Relaxed surfaces of AgMn2AlTe4 (C2)

Miller indices refer to the conventional cell with roughly a = 6.1 Å, b = 6.1 Å, c = 12.2 Å, beta = 91.2°. A slab's termination, or an adsorbate's site, needn't be the most stable one. Unless it was free, the lattice is the bulk crystal's, which may come from another functional.

A (001) slab (1 Ag, 1 Al, 2 Mn and 4 Te atoms), relaxed in r2SCAN+rVV10 with the first 2 atoms held:
8
Lattice="4.3255 0 0 -0.0377 4.3253 0 0 0 23.8776" pbc="T T F"
Te 3.955 1.993 10.49
Te 1.862 4.123 13.239
Te 1.77 4.156 7.199
Mn 1.792 1.993 8.845
Mn 3.933 4.156 8.845
Ag 4.138 0.237 14.94
Al 1.688 2.098 14.961
Te 3.72 2.308 16.672

A (10-2) slab (5 Ag, 5 Al, 10 Mn and 20 Te atoms), relaxed in r2SCAN+rVV10 with the first 8 atoms held:
40
Lattice="6.0905 0 0 0 17.1471 0 0 0 23.6975" pbc="T T F"
Te 4.239 6.455 11.581
Ag 0 4.308 11.849
Al 2.664 4.308 11.849
Mn 2.678 12.881 11.849
Mn 5.72 12.881 11.849
Te 4.2 15.133 11.792
Te 4.2 10.63 11.906
Te 4.239 2.16 12.117
Te 4.198 6.321 7.116
Te 3.597 14.806 7.084
Te 4.536 2.009 7.318
Te 4.208 10.728 7.405
Mn 2.804 8.394 7.683
Mn 5.596 8.389 7.697
Al 3.213 17.042 8.068
Ag 5.599 15.509 8.696
Te 1.203 4.451 9.394
Ag 3.148 2.537 9.621
Mn 2.68 10.754 9.639
Te 1.138 12.993 9.594
Al 5.832 2.229 9.655
Mn 5.718 10.746 9.657
Te 1.163 8.503 9.795
Te 1.259 0.048 9.927
Te 1.259 8.567 13.77
Te 1.163 0.113 13.902
Al 5.832 6.386 14.042
Mn 5.718 15.016 14.04
Ag 3.148 6.078 14.076
Te 1.138 12.77 14.103
Mn 2.68 15.009 14.058
Te 1.203 4.164 14.303
Ag 5.599 10.254 15.001
Al 3.213 8.72 15.629
Mn 2.804 0.222 16.014
Mn 5.596 0.227 16.001
Te 4.208 15.034 16.293
Te 4.536 6.606 16.379
Te 4.198 2.294 16.582
Te 3.597 10.956 16.614

A (11-3) slab (4 Ag, 4 Al, 8 Mn and 16 Te atoms, net moment 0.2 μB), relaxed in r2SCAN+rVV10 with the first 16 atoms held:
32
Lattice="4.3255 0 0 0.0751 17.6933 0 0 0 29.1799" pbc="T T F"
Ag 4.25 6.253 11.701
Te 1.845 17.612 11.826
Te 4.03 13.773 12.708
Al 1.8 7.621 13.008
Mn 4.008 16.473 13.013
Te 1.975 10.286 13.178
Te 3.843 6.572 14.384
Mn 1.754 0.345 14.509
Ag 4.212 9.38 14.69
Te 1.733 3.045 14.815
Te 3.992 16.899 15.697
Mn 3.895 1.906 16.002
Al 1.762 10.747 15.997
Te 1.938 13.413 16.167
Te 3.805 9.699 17.373
Mn 1.716 3.471 17.498
Te 1.895 4.753 7.159
Ag 4.067 3.733 8.372
Al 1.862 4.742 9.803
Te 2.021 7.405 10.33
Te 3.952 3.492 11.105
Mn 1.864 14.936 11.822
Te 1.713 6.185 17.786
Ag 4.144 12.391 17.791
Te 3.88 2.36 18.707
Al 1.939 13.839 18.739
Mn 3.876 5.07 18.99
Te 4.097 14.017 20.188
Mn 1.714 6.808 20.434
Te 1.714 9.525 20.803
Mn 3.877 8.32 21.632
Te 3.877 5.644 21.66

A (20-1) slab (8 Ag, 8 Al, 16 Mn and 32 Te atoms), relaxed in r2SCAN+rVV10 with the first 24 atoms held:
64
Lattice="12.1809 0 0 3.0452 12.5444 0 0 0 26.3761" pbc="T T F"
Te 7.245 8.564 11.325
Te 13.336 8.564 11.325
Ag 3.045 0.687 11.691
Al 5.709 0.687 11.691
Ag 9.136 0.687 11.691
Al 11.8 0.687 11.691
Te 4.2 5.356 12.057
Te 10.29 5.356 12.057
Te 1.194 2.657 12.588
Te 7.284 2.657 12.588
Mn 2.678 7.303 13.188
Mn 5.72 7.303 13.188
Mn 8.769 7.303 13.188
Mn 11.81 7.303 13.188
Te 7.284 11.949 13.788
Te 13.375 11.949 13.788
Te 4.2 9.251 14.319
Te 10.29 9.251 14.319
Al 2.664 1.375 14.685
Ag 6.091 1.375 14.685
Al 8.754 1.375 14.685
Ag 12.181 1.375 14.685
Te 7.245 6.043 15.051
Te 13.336 6.043 15.051
Te 12.501 10.724 7.162
Te 7.267 10.586 7.367
Te 9.891 7.235 8.129
Te 4.203 7.861 8.201
Mn 7.109 8.021 8.295
Ag 9.941 10.028 8.25
Te 6.717 4.846 8.818
Ag 14.506 9.895 8.834
Te 1.314 4.736 8.985
Al 6.109 11.93 9.158
Al 12.195 12.141 9.171
Mn 3.972 4.386 9.316
Te 4.495 1.616 9.438
Te 10.561 1.766 9.575
Mn 11.737 6.581 10.024
Mn 2.662 6.719 10.094
Mn 8.535 6.287 10.237
Mn 5.554 6.778 10.221
Te 4.122 11.195 10.693
Te 10.259 11.23 10.852
Te 4.168 3.421 15.459
Te 10.209 3.377 15.733
Mn 2.464 8.288 16.145
Mn 11.595 7.773 16.156
Mn 8.726 7.912 16.27
Mn 5.657 8.035 16.344
Te 1.403 0.379 16.851
Te 7.555 0.414 16.913
Mn 10.066 10.202 17.064
Al 5.955 2.55 17.218
Al 12.322 2.64 17.191
Te 7.391 9.931 17.332
Ag 8.349 4.624 17.528
Te 12.796 9.631 17.645
Ag 3.827 4.522 18.123
Mn 13.167 6.666 18.146
Te 10.203 6.703 18.153
Te 3.845 7.335 18.228
Te 1.168 4.076 19.004
Te 6.379 3.855 19.27
